Relaxed structures: Fm-3m LiF(100) on I4/mmm BaO2(001)

2 cells of LiF(100) on 1 of BaO2(001), with [010] along [100]; the film is strained by −4.4% and −4.4% in the plane and +3.5% along its normal. The learned potential PET-MAD placed the film on the substrate, for up to three pairs of terminations. DFT then relaxed up to 6 Å on each side of the interface, with the rest of the substrate held and the rest of the film rigid, and the same atoms of each slab alone.

The interface (6 Ba, 18 F, 18 Li and 12 O atoms), relaxed in r2SCAN+rVV10:
54
Lattice="3.7904 0 0 0 3.7904 0 0 0 51.2" pbc="T T F"
O 3.787 3.781 6.832
Ba 1.89 1.881 7.591
O 3.784 3.783 8.326
O 1.892 1.896 10.229
Ba 3.787 3.784 10.971
O 1.895 1.895 11.708
O 0 0 13.624
Ba 1.895 1.895 14.369
O 0 0 15.114
O 1.895 1.895 17.031
Ba 0 0 17.776
O 1.895 1.895 18.521
O 0 0 20.437
Ba 1.896 1.893 21.185
O 0.001 0 21.915
O 1.897 1.894 23.858
Ba 0.001 3.787 24.568
O 1.898 1.893 25.35
F 0.011 3.778 27.519
Li 0.012 1.883 27.804
Li 1.907 3.777 27.801
F 1.907 1.882 27.98
F 0.012 1.882 29.926
Li 1.907 1.882 29.883
F 1.907 3.777 29.927
Li 0.013 3.777 30.003
Li 0.013 1.882 31.999
F 1.908 1.882 32.003
F 0.013 3.777 31.993
Li 1.908 3.777 31.995
F 0.013 1.882 34.054
Li 1.908 1.882 34.054
Li 0.013 3.777 34.054
F 1.908 3.777 34.054
Li 0.013 1.882 36.108
F 1.908 1.882 36.108
F 0.013 3.777 36.108
Li 1.908 3.777 36.108
F 0.013 1.882 38.161
Li 1.908 1.882 38.161
Li 0.013 3.777 38.161
F 1.908 3.777 38.161
Li 0.013 1.882 40.214
F 1.908 1.882 40.214
F 0.013 3.777 40.214
Li 1.908 3.777 40.214
F 0.015 1.881 42.277
Li 1.911 1.881 42.279
Li 0.016 3.776 42.279
F 1.911 3.777 42.277
Li 0.016 1.879 44.28
Li 1.911 3.774 44.28
F 1.911 1.882 44.363
F 0.016 3.777 44.363

The strained slab of Fm-3m LiF(100) alone (18 F and 18 Li atoms), relaxed in r2SCAN+rVV10:
36
Lattice="3.7904 0 0 0 3.7904 0 0 0 30.24" pbc="T T F"
Li 0.017 1.878 6.942
F 1.911 1.878 6.882
F 0.017 3.773 6.883
Li 1.913 3.773 6.94
Li 1.911 1.877 8.949
Li 0.016 3.772 8.943
F 0.016 1.878 8.957
F 1.911 3.773 8.957
Li 0.015 1.878 11.016
F 1.911 1.878 11.014
F 0.015 3.773 11.015
Li 1.91 3.773 11.013
F 0.015 1.879 13.069
Li 1.91 1.879 13.069
Li 0.015 3.774 13.069
F 1.91 3.774 13.069
Li 0.015 1.879 15.122
F 1.91 1.879 15.122
F 0.015 3.774 15.122
Li 1.91 3.774 15.122
F 0.015 1.879 17.175
Li 1.91 1.879 17.175
Li 0.015 3.774 17.175
F 1.91 3.774 17.175
Li 0.015 1.879 19.229
F 1.91 1.879 19.229
F 0.015 3.774 19.229
Li 1.91 3.774 19.229
F 0.017 1.879 21.291
Li 1.913 1.878 21.293
Li 0.017 3.773 21.293
F 1.912 3.774 21.291
Li 0.018 1.876 23.294
Li 1.913 3.771 23.294
F 1.913 1.879 23.377
F 0.018 3.774 23.377
